Relaxed structures from a DFT study of Mn at the coincidence interface of Rh(111) with β-Si3N4(0001)

They can include metastable forms and reference structures, such as a clean host or a free molecule. Learned potentials proposed many of the starting structures, and made any amorphous part.

A periodic cell (MnN96Rh124Si72, net moment 2.6 μB), relaxed in r2SCAN with the first 67 atoms held:
293
Lattice="13.4368 0 0 -6.7184 11.6366 0 0 0 22.7301" pbc="T T T"
Rh 10.272 2.327 1.402
Rh 6.217 4.758 1.366
Rh -0.51 6.887 1.366
Rh 3.595 9.337 1.402
Rh -5.709 11.634 1.366
Rh -0.433 11.614 1.402
Rh -0.466 2.345 1.535
Rh 4.921 2.306 1.535
Rh 8.904 4.659 1.485
Rh 2.261 6.991 1.535
Rh -1.768 9.264 1.485
Rh 6.298 9.356 1.485
Rh 11.728 0.051 1.618
Rh 7.529 2.377 1.618
Rh 0.896 9.215 1.618
Rh 3.647 0.031 1.661
Rh 8.957 0.002 1.681
Rh 2.267 2.318 1.717
Rh -1.8 4.586 1.661
Rh 0.871 4.637 1.717
Rh 3.578 4.687 1.717
Rh -3.114 6.835 1.651
Rh 4.869 7.025 1.661
Rh 7.474 7.039 1.651
Rh -4.362 9.404 1.651
N 11.208 1.064 20.898
N 2.041 1.397 20.892
N 6.912 1.42 20.898
N 4.489 4.951 20.892
N 0.186 5.294 20.892
N 8.804 5.269 20.897
N -2.246 8.872 20.897
N 6.876 9.138 20.897
N 2.033 9.158 20.898
Si 5.164 1.6 20.961
Si -1.199 2.488 20.961
Si 9.484 3.67 20.998
Si -1.53 5.523 21.014
Si 5.545 6.323 21.014
Si 2.751 7.554 20.961
Si 5.152 9.348 20.998
Si -1.201 10.26 20.998
Si -4.018 11.432 21.014
N -2.229 3.908 21.07
N 4.496 7.736 21.07
N -2.269 11.634 21.07
N 2.239 3.881 22.198
N 8.957 0.002 22.286
Si 10.708 0.246 22.33
Si 7.87 1.396 22.33
Si 1.521 2.25 22.301
N -0.155 2.424 22.279
N 4.697 2.535 22.279
Si 4.01 4.075 22.301
Si 1.185 5.318 22.301
N 2.175 6.682 22.279
N -4.48 7.76 22.282
Si 1.574 10 22.33
N 9.006 2.753 22.417
Si 8.342 6.039 22.371
N 6.59 6.101 22.415
N -1.86 6.539 22.415
Si -2.683 8.087 22.371
Si 7.775 9.152 22.371
N 4.597 10.22 22.417
N -0.169 10.305 22.417
N -4.733 10.638 22.415
Rh 6.284 1.533 3.691
Rh 11.617 1.553 3.688
Rh 8.925 6.186 3.749
Rh -3.102 8.519 3.748
Rh 2.25 8.558 3.691
Rh 7.609 8.573 3.749
Rh 0.881 1.533 3.76
Rh 3.63 1.557 3.822
Rh 8.955 1.564 3.797
Rh -0.469 3.836 3.827
Rh 4.949 3.879 3.762
Rh 7.603 3.887 3.807
Rh 10.296 3.858 3.803
Rh -1.778 6.19 3.796
Rh 0.883 6.227 3.758
Rh 3.555 6.246 3.825
Rh 6.247 6.202 3.798
Rh -0.449 8.522 3.808
Rh 4.908 8.552 3.796
Rh -4.473 10.884 3.798
Rh -1.771 10.869 3.803
Rh 0.884 10.854 3.797
Rh 3.593 10.859 3.802
Rh 6.281 10.867 3.81
Rh 2.239 3.878 3.883
Rh 2.224 0.783 5.942
Rh -0.437 5.441 5.942
Rh 4.928 5.416 5.943
Rh 8.955 7.759 5.882
Rh 4.949 0.791 5.986
Rh 7.62 0.79 5.955
Rh 10.307 0.766 5.957
Rh 12.975 0.782 5.978
Rh 0.877 3.108 6.028
Rh 3.587 3.086 6.029
Rh 6.273 3.091 5.981
Rh 8.965 3.114 5.993
Rh 11.644 3.078 5.991
Rh 2.251 5.444 6.024
Rh 7.605 5.428 5.965
Rh 10.291 5.433 5.963
Rh -1.787 7.753 5.966
Rh 0.903 7.767 5.98
Rh 3.562 7.772 5.988
Rh 6.274 7.767 5.96
Rh -5.822 10.094 5.969
Rh -3.133 10.079 5.964
Rh -0.461 10.087 5.993
Rh 2.222 10.083 5.956
Rh 4.93 10.075 5.994
Rh 0.873 0.01 8.134
Rh 3.553 0.031 8.097
Rh 8.958 0 8.132
Rh 6.272 4.628 8.136
Rh -1.75 4.665 8.101
Rh 4.915 6.943 8.098
Rh -3.178 7.002 8.131
Rh -0.431 6.995 8.134
Rh 7.65 7.007 8.126
Rh -4.478 9.265 8.131
Rh 6.271 0.044 8.154
Rh 2.226 2.329 8.184
Rh 10.337 2.307 8.157
Rh 7.647 2.37 8.192
Rh 3.587 4.643 8.18
Rh 0.904 4.665 8.181
Rh 8.989 4.673 8.177
Rh -1.826 9.328 8.176
Rh 0.838 9.315 8.193
Rh 3.544 9.288 8.155
Rh 6.268 9.272 8.176
Rh 4.946 11.587 8.191
Rh -0.426 2.325 8.276
Rh 4.917 2.345 8.277
Rh 2.226 6.964 8.274
Rh 6.335 6.202 10.179
Rh -1.824 6.266 10.181
Rh -4.514 10.808 10.178
Rh 9.002 1.553 10.324
Rh 10.456 3.843 10.291
Rh 4.819 8.417 10.293
Rh 3.562 10.82 10.324
Rh 0.873 10.899 10.321
Rh -1.837 11.008 10.291
Rh 11.64 1.411 10.366
Rh 6.396 1.62 10.368
Mn 2.241 3.876 10.421
Rh -0.518 8.586 10.447
Rh 2.117 8.603 10.366
Rh 6.258 10.774 10.446
Rh 0.917 1.466 10.498
Rh 3.533 1.702 10.514
Rh -0.288 3.842 10.518
Rh 4.987 3.938 10.495
Rh 7.694 3.914 10.461
Rh 3.474 6.085 10.516
Rh 0.812 6.224 10.492
Rh 8.988 6.213 10.458
Rh 7.599 8.5 10.47
Rh -3.157 8.559 10.469
N 2.081 1.369 12.272
Si 9.313 3.691 12.33
N 4.486 4.995 12.269
N 0.146 5.265 12.269
N 8.636 5.276 12.284
Si -1.579 5.555 12.31
Si 5.599 6.345 12.309
N -2.18 8.722 12.292
N 6.97 9.267 12.29
Si 5.261 9.482 12.329
Si -1.139 10.094 12.33
Si -4.023 11.367 12.311
N 11.233 1.21 12.391
N 6.77 1.363 12.392
Si 5.081 1.559 12.367
Si -1.189 2.575 12.367
N 11.081 3.946 12.381
Si 2.825 7.499 12.367
N 4.595 7.822 12.38
N 2.151 9.061 12.391
N -2.242 11.501 12.38
N 8.957 -0.001 13.616
N 2.238 3.877 13.568
Si 10.698 0.242 13.676
Si 7.877 1.385 13.677
Si 1.559 2.274 13.676
Si 3.966 4.091 13.675
Si 1.19 5.267 13.675
Si 8.231 6.165 13.71
N 8.956 7.754 13.667
Si -2.742 7.923 13.714
Si 7.943 9.177 13.713
Si 1.578 10.008 13.676
N -0.172 2.505 13.77
N 4.633 2.476 13.769
N 8.877 2.828 13.754
N -2.031 6.348 13.78
N 6.512 6.34 13.779
N 2.254 6.653 13.769
N -0.173 10.15 13.753
N 4.731 10.291 13.754
N -4.484 10.579 13.781
N 2.01 1.418 15.149
N 4.483 4.91 15.147
N 0.223 5.306 15.148
N 4.49 -0.001 15.154
N 11.198 1.042 15.168
N 6.934 1.419 15.169
Si 5.193 1.613 15.185
Si -1.2 2.452 15.185
Si 9.434 3.685 15.177
N 11.191 3.868 15.154
N 8.724 5.295 15.161
Si -1.53 5.475 15.193
Si 5.506 6.343 15.191
Si 2.723 7.57 15.184
N 4.472 7.767 15.153
N -2.233 8.786 15.163
N 2.021 9.175 15.168
N 6.942 9.188 15.163
Si 5.192 9.38 15.176
Si -1.192 10.205 15.176
Si -3.979 11.452 15.193
N 8.957 0 16.591
Si 10.703 0.192 16.599
Si 7.917 1.416 16.599
Si 1.529 2.268 16.594
N -0.221 2.442 16.621
N 4.713 2.467 16.621
N 8.94 2.85 16.625
N 2.238 3.879 16.575
Si 3.988 4.07 16.593
Si 1.198 5.298 16.593
Si 8.247 6.148 16.605
N -2.005 6.341 16.632
N 6.492 6.322 16.631
N 2.224 6.728 16.621
N 8.957 7.757 16.604
Si -2.731 7.947 16.607
Si 7.918 9.177 16.607
Si 1.532 10.028 16.598
N -0.222 10.197 16.625
N 4.715 10.226 16.625
N -4.49 10.609 16.632
N 11.211 1.026 18.045
N 2.001 1.409 18.04
N 6.941 1.44 18.046
N 4.497 4.908 18.039
N 0.218 5.321 18.039
N 8.721 5.29 18.049
N -2.224 8.789 18.049
N 2 9.172 18.045
N 6.937 9.196 18.049
N 4.476 -0.001 18.086
Si 5.188 1.609 18.062
Si -1.202 2.461 18.062
Si 9.449 3.688 18.073
N -2.241 3.881 18.086
Si -1.534 5.493 18.085
Si 5.522 6.34 18.085
Si 2.73 7.569 18.062
N 4.48 7.758 18.085
Si 5.185 9.367 18.073
Si -1.201 10.22 18.073
Si -3.991 11.442 18.085
N 8.957 0.001 19.508
Si 10.706 0.184 19.481
Si 7.925 1.424 19.481
Si 1.523 2.269 19.476
N -0.226 2.452 19.494
N 4.708 2.46 19.494
N 8.961 2.844 19.524
N 2.239 3.88 19.488
Si 3.992 4.067 19.476
Si 1.2 5.305 19.476
Si 8.257 6.146 19.492
N 6.508 6.318 19.532
N -2.008 6.358 19.532
N 2.234 6.728 19.494
N -4.48 7.759 19.512
Si -2.733 7.96 19.493
Si 7.909 9.171 19.493
Si 1.523 10.032 19.48
N -0.225 10.22 19.523
N 4.698 10.212 19.523
N -4.503 10.6 19.532

A periodic cell (MnN96Rh124Si72, net moment 2.8 μB), relaxed in r2SCAN with the first 67 atoms held:
293
Lattice="13.4368 0 0 -6.7184 11.6366 0 0 0 22.7301" pbc="T T T"
Rh 10.272 2.327 1.402
Rh 6.217 4.758 1.366
Rh -0.51 6.887 1.366
Rh 3.595 9.337 1.402
Rh -5.709 11.634 1.366
Rh -0.433 11.614 1.402
Rh -0.466 2.345 1.535
Rh 4.921 2.306 1.535
Rh 8.904 4.659 1.485
Rh 2.261 6.991 1.535
Rh -1.768 9.264 1.485
Rh 6.298 9.356 1.485
Rh 11.728 0.051 1.618
Rh 7.529 2.377 1.618
Rh 0.896 9.215 1.618
Rh 3.647 0.031 1.661
Rh 8.957 0.002 1.681
Rh 2.267 2.318 1.717
Rh -1.8 4.586 1.661
Rh 0.871 4.637 1.717
Rh 3.578 4.687 1.717
Rh -3.114 6.835 1.651
Rh 4.869 7.025 1.661
Rh 7.474 7.039 1.651
Rh -4.362 9.404 1.651
N 11.208 1.064 20.898
N 2.041 1.397 20.892
N 6.912 1.42 20.898
N 4.489 4.951 20.892
N 0.186 5.294 20.892
N 8.804 5.269 20.897
N -2.246 8.872 20.897
N 6.876 9.138 20.897
N 2.033 9.158 20.898
Si 5.164 1.6 20.961
Si -1.199 2.488 20.961
Si 9.484 3.67 20.998
Si -1.53 5.523 21.014
Si 5.545 6.323 21.014
Si 2.751 7.554 20.961
Si 5.152 9.348 20.998
Si -1.201 10.26 20.998
Si -4.018 11.432 21.014
N -2.229 3.908 21.07
N 4.496 7.736 21.07
N -2.269 11.634 21.07
N 2.239 3.881 22.198
N 8.957 0.002 22.286
Si 10.708 0.246 22.33
Si 7.87 1.396 22.33
Si 1.521 2.25 22.301
N -0.155 2.424 22.279
N 4.697 2.535 22.279
Si 4.01 4.075 22.301
Si 1.185 5.318 22.301
N 2.175 6.682 22.279
N -4.48 7.76 22.282
Si 1.574 10 22.33
N 9.006 2.753 22.417
Si 8.342 6.039 22.371
N 6.59 6.101 22.415
N -1.86 6.539 22.415
Si -2.683 8.087 22.371
Si 7.775 9.152 22.371
N 4.597 10.22 22.417
N -0.169 10.305 22.417
N -4.733 10.638 22.415
Rh 6.283 1.534 3.693
Rh 11.619 1.551 3.691
Rh -3.104 8.519 3.749
Rh 2.249 8.557 3.692
Rh 7.608 8.572 3.749
Rh 0.885 1.536 3.766
Rh 3.626 1.557 3.827
Rh 8.954 1.564 3.797
Rh -0.481 3.842 3.816
Rh 4.96 3.885 3.752
Rh 7.605 3.89 3.806
Rh 10.293 3.858 3.803
Rh -1.783 6.195 3.794
Rh 0.882 6.224 3.763
Rh 3.558 6.244 3.829
Rh 6.254 6.207 3.795
Rh 8.927 6.186 3.751
Rh -0.452 8.521 3.808
Rh 4.909 8.55 3.798
Rh -4.474 10.878 3.789
Rh -1.774 10.87 3.805
Rh 0.883 10.854 3.797
Rh 3.592 10.858 3.803
Rh 6.282 10.868 3.811
Rh 2.24 3.877 3.877
Rh 8.955 7.76 5.883
Rh 2.223 0.792 5.954
Rh 4.944 0.79 5.991
Rh 7.618 0.789 5.955
Rh 10.309 0.765 5.957
Rh 12.979 0.782 5.985
Rh 0.879 3.104 6.019
Rh 3.589 3.089 6.01
Rh 6.275 3.087 5.983
Rh 8.963 3.114 5.988
Rh 11.642 3.076 5.994
Rh -0.429 5.434 5.955
Rh 2.253 5.439 6.019
Rh 4.923 5.409 5.954
Rh 7.601 5.426 5.967
Rh 10.296 5.43 5.965
Rh -1.787 7.751 5.963
Rh 0.903 7.766 5.98
Rh 3.561 7.773 5.988
Rh 6.275 7.765 5.959
Rh -5.821 10.094 5.972
Rh -3.135 10.079 5.968
Rh -0.461 10.087 5.992
Rh 2.221 10.081 5.957
Rh 4.93 10.076 5.994
Rh 0.871 0.011 8.138
Rh 3.557 0.025 8.098
Rh 6.27 4.625 8.134
Rh -1.751 4.665 8.099
Rh -3.179 7.001 8.132
Rh -0.441 7.005 8.136
Rh 4.923 6.952 8.097
Rh 7.653 7.004 8.129
Rh -4.479 9.267 8.133
Rh 2.238 11.634 8.136
Rh 6.27 0.043 8.156
Mn 2.217 2.319 8.207
Rh 10.321 2.305 8.158
Rh 7.661 2.368 8.193
Rh 3.59 4.641 8.17
Rh 0.902 4.661 8.169
Rh 8.991 4.672 8.18
Rh -1.818 9.316 8.18
Rh 0.84 9.316 8.194
Rh 3.54 9.287 8.158
Rh 6.257 9.256 8.183
Rh 4.945 11.584 8.195
Rh -0.437 2.321 8.268
Rh 4.921 2.341 8.265
Rh 2.224 6.966 8.271
Rh 6.334 6.197 10.181
Rh -1.828 6.264 10.184
Rh -4.517 10.81 10.179
Rh 9.003 1.554 10.334
Rh 10.472 3.839 10.295
Rh 2.239 3.869 10.3
Rh 4.806 8.401 10.299
Rh 3.564 10.81 10.329
Rh 0.863 10.896 10.325
Rh -1.841 11.017 10.293
Rh 11.632 1.4 10.361
Rh 6.4 1.617 10.363
Rh 2.111 8.6 10.365
Rh 6.262 10.774 10.445
Rh 0.922 1.466 10.514
Rh 3.537 1.687 10.49
Rh -0.295 3.825 10.513
Rh 4.967 3.936 10.506
Rh 7.681 3.913 10.457
Rh 3.465 6.095 10.52
Rh 0.804 6.21 10.503
Rh 8.986 6.209 10.459
Rh 7.594 8.498 10.469
Rh -3.157 8.559 10.47
Rh -0.515 8.573 10.453
N 2.081 1.369 12.285
Si 9.311 3.69 12.327
N 4.49 4.996 12.275
N 0.143 5.269 12.276
N 8.635 5.275 12.285
Si -1.581 5.553 12.315
Si 5.6 6.345 12.312
N -2.175 8.722 12.291
N 6.97 9.275 12.287
Si 5.26 9.483 12.328
Si -1.137 10.096 12.328
Si -4.024 11.375 12.316
N 11.242 1.207 12.39
N 6.774 1.362 12.39
Si 5.085 1.56 12.362
Si -1.186 2.575 12.368
N 11.08 3.944 12.382
Si 2.829 7.499 12.371
N 4.598 7.824 12.385
N 2.151 9.06 12.39
N -2.241 11.503 12.377
N 8.959 -0.001 13.615
N 2.238 3.878 13.589
Si 10.7 0.243 13.676
Si 7.879 1.385 13.677
Si 1.56 2.277 13.679
Si 3.964 4.091 13.675
Si 1.191 5.266 13.676
Si 8.232 6.166 13.71
N 8.956 7.756 13.664
Si -2.742 7.924 13.713
Si 7.943 9.18 13.712
Si 1.579 10.008 13.676
N -0.172 2.509 13.773
N 4.634 2.476 13.764
N 8.877 2.829 13.754
N -2.036 6.347 13.783
N 6.514 6.343 13.781
N 2.256 6.653 13.771
N -0.171 10.151 13.753
N 4.731 10.291 13.754
N -4.479 10.578 13.783
N 4.486 4.909 15.148
N 4.49 -0.001 15.153
N 11.199 1.043 15.168
N 2.009 1.417 15.153
N 6.934 1.419 15.168
Si 5.192 1.614 15.182
Si -1.2 2.454 15.186
Si 9.434 3.685 15.176
N 11.19 3.869 15.155
N 0.222 5.31 15.15
N 8.724 5.296 15.161
Si -1.53 5.476 15.194
Si 5.506 6.343 15.192
Si 2.723 7.569 15.185
N 4.473 7.768 15.154
N -2.232 8.786 15.162
N 2.022 9.175 15.168
N 6.943 9.19 15.162
Si 5.193 9.381 15.176
Si -1.191 10.206 15.176
Si -3.979 11.453 15.194
N 8.957 0 16.591
Si 10.704 0.193 16.598
Si 7.917 1.417 16.598
Si 1.53 2.269 16.596
N -0.221 2.443 16.622
N 4.713 2.467 16.619
N 8.94 2.851 16.625
N 2.239 3.879 16.579
Si 3.988 4.071 16.593
Si 1.198 5.298 16.594
Si 8.247 6.149 16.605
N -2.006 6.341 16.633
N 6.493 6.323 16.632
N 2.224 6.728 16.622
N -4.48 7.758 16.604
Si -2.731 7.948 16.607
Si 7.919 9.177 16.607
Si 1.532 10.029 16.598
N -0.221 10.197 16.625
N 4.716 10.226 16.625
N -4.49 10.609 16.634
N 11.211 1.027 18.046
N 2.001 1.409 18.041
N 6.941 1.44 18.045
N 4.497 4.908 18.039
N 0.218 5.321 18.04
N 8.721 5.29 18.049
N -2.224 8.789 18.049
N 2.001 9.172 18.045
N 6.937 9.197 18.049
N 4.477 -0.001 18.086
Si 5.188 1.609 18.061
Si -1.202 2.461 18.062
Si 9.449 3.688 18.073
N -2.241 3.882 18.087
Si -1.534 5.493 18.086
Si 5.522 6.34 18.085
Si 2.731 7.569 18.062
N 4.48 7.758 18.086
Si 5.185 9.367 18.073
Si -1.201 10.22 18.073
Si -3.991 11.442 18.086
N 8.957 0.001 19.509
Si 10.706 0.184 19.481
Si 7.924 1.425 19.48
Si 1.523 2.269 19.476
N -0.226 2.453 19.494
N 4.708 2.459 19.493
N 8.961 2.844 19.524
N 2.239 3.88 19.49
Si 3.992 4.066 19.476
Si 1.201 5.305 19.476
Si 8.257 6.145 19.492
N 6.508 6.319 19.532
N -2.008 6.358 19.533
N 2.234 6.729 19.494
N -4.48 7.759 19.514
Si -2.733 7.96 19.493
Si 7.909 9.171 19.493
Si 1.523 10.032 19.48
N -0.225 10.22 19.524
N 4.698 10.213 19.524
N -4.503 10.6 19.533

A periodic cell (MnN96Rh124Si72, net moment 2.4 μB), relaxed in r2SCAN with the first 67 atoms held:
293
Lattice="13.4368 0 0 -6.7184 11.6366 0 0 0 22.7301" pbc="T T T"
Rh 10.272 2.327 1.402
Rh 6.217 4.758 1.366
Rh -0.51 6.887 1.366
Rh 3.595 9.337 1.402
Rh -5.709 11.634 1.366
Rh -0.433 11.614 1.402
Rh -0.466 2.345 1.535
Rh 4.921 2.306 1.535
Rh 8.904 4.659 1.485
Rh 2.261 6.991 1.535
Rh -1.768 9.264 1.485
Rh 6.298 9.356 1.485
Rh 11.728 0.051 1.618
Rh 7.529 2.377 1.618
Rh 0.896 9.215 1.618
Rh 3.647 0.031 1.661
Rh 8.957 0.002 1.681
Rh 2.267 2.318 1.717
Rh -1.8 4.586 1.661
Rh 0.871 4.637 1.717
Rh 3.578 4.687 1.717
Rh -3.114 6.835 1.651
Rh 4.869 7.025 1.661
Rh 7.474 7.039 1.651
Rh -4.362 9.404 1.651
N 11.208 1.064 20.898
N 2.041 1.397 20.892
N 6.912 1.42 20.898
N 4.489 4.951 20.892
N 0.186 5.294 20.892
N 8.804 5.269 20.897
N -2.246 8.872 20.897
N 6.876 9.138 20.897
N 2.033 9.158 20.898
Si 5.164 1.6 20.961
Si -1.199 2.488 20.961
Si 9.484 3.67 20.998
Si -1.53 5.523 21.014
Si 5.545 6.323 21.014
Si 2.751 7.554 20.961
Si 5.152 9.348 20.998
Si -1.201 10.26 20.998
Si -4.018 11.432 21.014
N -2.229 3.908 21.07
N 4.496 7.736 21.07
N -2.269 11.634 21.07
N 2.239 3.881 22.198
N 8.957 0.002 22.286
Si 10.708 0.246 22.33
Si 7.87 1.396 22.33
Si 1.521 2.25 22.301
N -0.155 2.424 22.279
N 4.697 2.535 22.279
Si 4.01 4.075 22.301
Si 1.185 5.318 22.301
N 2.175 6.682 22.279
N -4.48 7.76 22.282
Si 1.574 10 22.33
N 9.006 2.753 22.417
Si 8.342 6.039 22.371
N 6.59 6.101 22.415
N -1.86 6.539 22.415
Si -2.683 8.087 22.371
Si 7.775 9.152 22.371
N 4.597 10.22 22.417
N -0.169 10.305 22.417
N -4.733 10.638 22.415
Rh 6.287 1.533 3.688
Rh 11.614 1.552 3.688
Rh -3.103 8.507 3.739
Rh 2.247 8.558 3.693
Rh 7.608 8.573 3.75
Rh 0.873 1.535 3.757
Rh 3.625 1.55 3.828
Rh 8.952 1.565 3.797
Rh -0.472 3.84 3.829
Rh 4.944 3.877 3.767
Rh 7.6 3.887 3.806
Rh 10.294 3.859 3.803
Rh -1.782 6.19 3.791
Rh 0.881 6.225 3.761
Rh 3.557 6.247 3.826
Rh 6.25 6.202 3.793
Rh 8.923 6.183 3.75
Rh -0.453 8.521 3.811
Rh 4.907 8.549 3.797
Rh -4.473 10.88 3.797
Rh -1.777 10.868 3.807
Rh 0.88 10.854 3.8
Rh 3.591 10.858 3.802
Rh 6.282 10.866 3.809
Rh 2.237 3.874 3.879
Rh -4.482 7.761 5.882
Rh 2.224 0.779 5.969
Rh 4.946 0.781 5.988
Rh 7.617 0.789 5.958
Rh 10.306 0.768 5.951
Rh 12.969 0.782 5.976
Rh 0.873 3.103 6.019
Rh 3.587 3.073 6.024
Rh 6.272 3.087 5.986
Rh 8.961 3.115 5.992
Rh 11.639 3.078 5.99
Rh -0.433 5.438 5.95
Rh 2.25 5.447 6.012
Rh 4.92 5.409 5.954
Rh 7.603 5.428 5.958
Rh 10.292 5.437 5.965
Rh -1.788 7.756 5.969
Rh 0.9 7.772 5.983
Rh 3.559 7.775 5.988
Rh 6.272 7.766 5.96
Rh -5.82 10.098 5.974
Rh -3.139 10.079 5.965
Rh -0.468 10.089 6.004
Rh 2.217 10.085 5.958
Rh 4.928 10.075 5.991
Rh 0.855 0.012 8.13
Rh 8.968 0.002 8.134
Mn 3.552 0.05 8.119
Rh 6.28 4.645 8.134
Rh -1.758 4.669 8.097
Rh 4.912 6.948 8.097
Rh -3.181 7.009 8.132
Rh -0.429 6.991 8.138
Rh 7.641 7 8.129
Rh -4.489 9.263 8.131
Rh 6.279 0.047 8.163
Rh 2.224 2.332 8.172
Rh 10.333 2.311 8.157
Rh 7.644 2.371 8.19
Rh 3.587 4.646 8.164
Rh 0.89 4.681 8.165
Rh 8.993 4.674 8.178
Rh -1.828 9.338 8.182
Rh 0.83 9.32 8.205
Rh 3.539 9.287 8.159
Rh 6.262 9.274 8.18
Rh 4.919 11.586 8.187
Rh -0.43 2.322 8.272
Rh 4.929 2.351 8.272
Rh 2.225 6.972 8.272
Rh 6.334 6.206 10.186
Rh -1.829 6.267 10.183
Rh -4.522 10.815 10.179
Rh 8.998 1.558 10.324
Rh 10.468 3.845 10.295
Rh 2.238 3.882 10.299
Rh 4.808 8.406 10.298
Rh 3.559 10.813 10.338
Rh 0.866 10.899 10.338
Rh -1.855 11.023 10.28
Rh 11.631 1.408 10.362
Rh 6.393 1.622 10.361
Rh 2.106 8.604 10.366
Rh 6.253 10.787 10.423
Rh 0.928 1.468 10.505
Rh 3.539 1.705 10.512
Rh -0.3 3.831 10.512
Rh 7.68 3.915 10.452
Rh 4.978 3.952 10.508
Rh 3.464 6.099 10.519
Rh 0.805 6.213 10.511
Rh 8.986 6.212 10.459
Rh 7.584 8.504 10.468
Rh -3.163 8.575 10.451
Rh -0.526 8.578 10.474
N 2.077 1.363 12.279
Si 9.307 3.693 12.326
N 4.492 5 12.278
N 0.142 5.27 12.277
N 8.636 5.28 12.285
Si -1.581 5.553 12.313
Si 5.601 6.35 12.318
N -2.159 8.717 12.277
N 6.973 9.262 12.294
Si 5.267 9.486 12.328
Si -1.127 10.101 12.322
Si -4.022 11.367 12.312
N 11.238 1.209 12.39
N 6.771 1.359 12.389
Si 5.08 1.556 12.366
Si -1.19 2.578 12.367
N 11.076 3.946 12.381
Si 2.829 7.501 12.371
N 4.597 7.827 12.383
N 2.152 9.061 12.391
N -2.242 11.498 12.371
N 8.959 0.001 13.615
N 2.239 3.878 13.584
Si 10.7 0.243 13.676
Si 7.877 1.385 13.676
Si 1.559 2.276 13.675
Si 3.965 4.091 13.675
Si 1.192 5.267 13.676
Si 8.235 6.169 13.711
N -4.473 7.757 13.662
Si -2.734 7.926 13.706
Si 7.946 9.176 13.714
Si 1.581 10.009 13.677
N -0.173 2.509 13.77
N 4.634 2.475 13.767
N 8.874 2.831 13.753
N -2.033 6.348 13.781
N 6.517 6.347 13.784
N 2.257 6.654 13.771
N -0.169 10.154 13.753
N 4.734 10.293 13.753
N -4.478 10.576 13.783
N 2.008 1.417 15.149
N 4.486 4.91 15.149
N 0.223 5.309 15.15
N 4.491 0 15.153
N 11.198 1.044 15.168
N 6.934 1.419 15.168
Si 5.193 1.614 15.184
Si -1.2 2.454 15.184
Si 9.433 3.686 15.175
N 11.19 3.869 15.153
N 8.725 5.297 15.162
Si -1.529 5.477 15.193
Si 5.508 6.344 15.194
Si 2.724 7.57 15.186
N 4.473 7.768 15.154
N -2.228 8.787 15.158
N 2.022 9.175 15.169
N 6.944 9.189 15.164
Si 5.194 9.382 15.176
Si -1.19 10.208 15.174
Si -3.978 11.453 15.193
N 8.958 0.001 16.591
Si 10.704 0.193 16.598
Si 7.918 1.417 16.598
Si 1.53 2.269 16.593
N -0.221 2.443 16.621
N 4.713 2.467 16.62
N 8.94 2.852 16.625
N 2.239 3.879 16.578
Si 3.988 4.071 16.594
Si 1.199 5.298 16.594
Si 8.248 6.149 16.606
N -2.005 6.342 16.632
N 6.494 6.324 16.633
N 2.225 6.728 16.622
N -4.479 7.759 16.603
Si -2.73 7.949 16.604
Si 7.919 9.178 16.607
Si 1.532 10.029 16.598
N -0.221 10.198 16.624
N 4.717 10.227 16.624
N -4.489 10.609 16.633
N 11.211 1.027 18.045
N 2.001 1.409 18.04
N 6.942 1.44 18.045
N 4.497 4.909 18.04
N 0.218 5.321 18.04
N 8.722 5.29 18.049
N -2.224 8.789 18.047
N 2.001 9.173 18.046
N 6.937 9.197 18.05
N 4.477 0 18.086
Si 5.188 1.609 18.062
Si -1.202 2.461 18.062
Si 9.45 3.688 18.073
N -2.241 3.882 18.085
Si -1.534 5.494 18.085
Si 5.523 6.34 18.086
Si 2.731 7.569 18.062
N 4.481 7.758 18.086
Si 5.186 9.368 18.073
Si -1.2 10.221 18.073
Si -3.991 11.443 18.085
N 8.957 0.002 19.509
Si 10.706 0.184 19.48
Si 7.925 1.425 19.481
Si 1.523 2.269 19.476
N -0.226 2.453 19.494
N 4.708 2.46 19.494
N 8.962 2.845 19.524
N 2.239 3.88 19.489
Si 3.992 4.066 19.476
Si 1.201 5.305 19.476
Si 8.258 6.146 19.492
N 6.508 6.319 19.533
N -2.008 6.358 19.532
N 2.234 6.729 19.494
N -4.479 7.759 19.514
Si -2.732 7.96 19.492
Si 7.909 9.172 19.493
Si 1.523 10.032 19.48
N -0.226 10.22 19.523
N 4.699 10.213 19.523
N -4.502 10.601 19.532
